Relaxed surfaces of Hf10SnO21 (P-1)

Miller indices refer to the conventional cell with roughly a = 5.1 Å, b = 5.2 Å, c = 29.0 Å, alpha = 84.7°, beta = 87.6°, gamma = 89.6°. A slab's termination, or an adsorbate's site, needn't be the most stable one. Unless it was free, the lattice is the bulk crystal's, which may come from another functional.

A (1-11) slab (60 Hf, 126 O and 6 Sn atoms), relaxed in r2SCAN:
192
Lattice="7.3012 0 0 -0.8626 29.2735 0 0 0 25.3305" pbc="T T F"
O 4.909 15.613 7.607
O 4.48 20.913 7.83
O 4.73 18.102 7.862
O 1.605 20.217 7.941
O 1.27 17.257 8.043
O 4.064 23.388 7.956
O 3.814 26.189 7.967
O 4.037 2.194 8.103
O 0.911 25.535 8.079
O 3.418 28.667 8.088
O 1.136 1.536 8.211
O 3.643 4.672 8.22
O 3.441 7.484 8.242
Hf 6.494 17.004 8.189
O 0.632 22.747 8.225
O 0.534 6.792 8.344
Hf 3.26 16.778 8.291
Hf 5.883 22.423 8.252
O 3.028 9.942 8.389
Hf 2.598 21.915 8.365
Hf 5.23 27.693 8.392
O -0.022 28.038 8.36
Hf 5.454 3.699 8.53
O 0.202 4.032 8.5
O 0.127 12.023 8.475
Hf 1.945 27.196 8.503
Hf 2.169 3.198 8.637
O 6.9 9.306 8.639
Hf 4.87 9.012 8.692
Hf 1.54 8.466 8.772
O 3.214 12.91 8.762
Sn 1.236 13.733 8.805
Sn 4.931 14.104 9.168
O 6.674 18.788 9.181
Hf 4.757 19.583 9.399
O 5.992 24.088 9.386
O 6.207 0.089 9.523
Hf 4.071 24.841 9.529
Hf 1.333 19.181 9.576
Hf 4.288 0.841 9.66
O 5.575 5.374 9.652
Hf 0.701 24.425 9.672
Hf 0.918 0.421 9.798
Hf 3.655 6.126 9.78
O 5.023 10.738 9.776
O 3.439 15.567 9.835
O 6.357 16.109 9.836
O 3.153 18.169 9.807
Hf 0.29 5.693 9.939
O 5.892 21.365 9.861
Hf 3.021 11.287 10.003
O 2.932 20.774 10.037
O 2.513 23.37 9.969
O 5.224 26.636 9.997
O 5.441 2.638 10.134
Hf -0.262 11.064 10.11
O 1.87 28.633 10.105
O 2.1 4.626 10.242
O 2.276 26.018 10.164
O 2.495 2.011 10.298
O 4.806 7.935 10.285
O 1.87 7.278 10.441
O 1.452 9.852 10.402
O 1.399 12.51 10.58
O 1.205 15.074 11.279
O 1.015 17.663 11.31
O 0.754 20.285 11.309
O 5.171 19.548 11.458
O 0.358 22.873 11.479
O 0.108 25.526 11.461
O 0.327 1.514 11.597
Hf 2.832 16.503 11.639
O 4.496 24.836 11.613
O -0.282 28.13 11.61
O 4.714 0.829 11.746
O -0.061 4.117 11.741
O 6.998 6.772 11.738
Hf 2.248 21.889 11.73
Hf -0.433 16.255 11.798
O 4.081 6.087 11.881
O 6.587 9.356 11.9
O 3.491 11.333 11.94
Hf 6.168 21.412 11.918
Hf 1.601 27.139 11.864
Hf 1.819 3.127 11.992
O 6.649 12.111 12.02
O 4.864 16.779 12.009
Hf 5.524 26.672 12.043
Hf 1.212 8.42 12.144
O 4.269 22.122 12.094
Hf 5.745 2.659 12.176
O 3.623 27.391 12.227
Hf 5.095 7.903 12.314
O 3.839 3.372 12.368
O 3.213 8.648 12.532
Sn 1.254 13.422 12.552
Sn 4.894 13.525 12.779
O 2.935 18.299 12.798
Hf 1.054 19.044 13.017
O 2.309 23.575 12.963
O 1.663 28.83 13.104
O 1.879 4.825 13.237
Hf 4.936 18.528 13.186
Hf 0.403 24.288 13.154
Hf 0.624 0.275 13.287
O 1.285 10.168 13.322
O 6.801 14.836 13.311
Hf 4.329 23.82 13.338
Hf -0.019 5.535 13.413
O 2.657 15.614 13.391
O -0.439 17.591 13.43
O 2.068 20.86 13.45
Hf 6.582 10.692 13.533
Hf 3.685 29.081 13.467
Hf 3.9 5.058 13.601
O 6.451 20.175 13.592
O 6.209 22.831 13.589
O 1.435 26.118 13.585
O 1.652 2.111 13.718
Hf 3.316 10.444 13.691
O 5.822 25.433 13.733
O 5.568 28.091 13.721
O 6.04 1.421 13.87
O 5.791 4.074 13.851
O 0.977 7.399 13.872
O 5.395 6.662 14.021
O 5.133 9.284 14.02
O 4.943 11.873 14.051
O 4.75 14.437 14.751
O 4.696 17.095 14.928
O 4.279 19.669 14.889
O 1.343 19.013 15.045
O 3.653 24.936 15.033
O 4.048 22.321 15.088
O 3.872 0.929 15.166
Hf 6.411 15.883 15.22
O 0.708 24.31 15.197
O 3.416 27.587 15.225
O 0.924 0.311 15.333
O 3.216 6.173 15.294
Hf 3.127 15.66 15.327
O 3.635 3.577 15.361
Hf 5.858 21.254 15.391
O 0.257 5.582 15.47
O 2.995 8.778 15.523
O -0.209 10.838 15.494
O 2.709 11.38 15.496
Hf 5.23 26.526 15.533
O 1.126 16.21 15.555
Hf 2.493 20.821 15.551
Hf 5.448 2.522 15.658
O 0.573 21.573 15.678
Hf 1.86 26.106 15.671
Hf 2.078 2.106 15.802
Hf 4.815 7.766 15.755
O -0.059 26.859 15.807
O 0.157 2.859 15.944
Hf 1.391 7.364 15.931
O 6.775 8.159 16.15
Sn 1.217 12.843 16.162
Sn 4.912 13.214 16.526
O 2.934 14.037 16.568
Hf 1.278 17.935 16.638
Hf 4.608 18.482 16.559
O 6.55 17.641 16.692
Hf 3.979 23.749 16.693
O 5.946 22.915 16.83
Hf 0.694 23.248 16.801
Hf 3.341 29.025 16.828
O 6.022 14.924 16.856
O 3.12 17.005 16.942
Hf 0.056 28.527 16.939
Hf 3.551 5.032 16.966
Hf 2.889 10.169 17.04
O 5.614 20.156 16.986
O 5.308 28.183 16.97
O 5.516 4.2 17.106
Hf 0.266 4.524 17.079
Hf 6.955 9.943 17.142
O 2.707 19.463 17.089
O 2.505 22.275 17.11
O 5.012 25.411 17.12
O 2.111 24.754 17.228
O 1.867 27.553 17.243
O 5.238 1.413 17.252
O 4.878 9.691 17.287
O 2.334 0.758 17.363
O 2.084 3.559 17.374
O 4.543 6.73 17.39
O 1.668 6.034 17.501
O 1.418 8.845 17.468
O 1.239 11.334 17.724
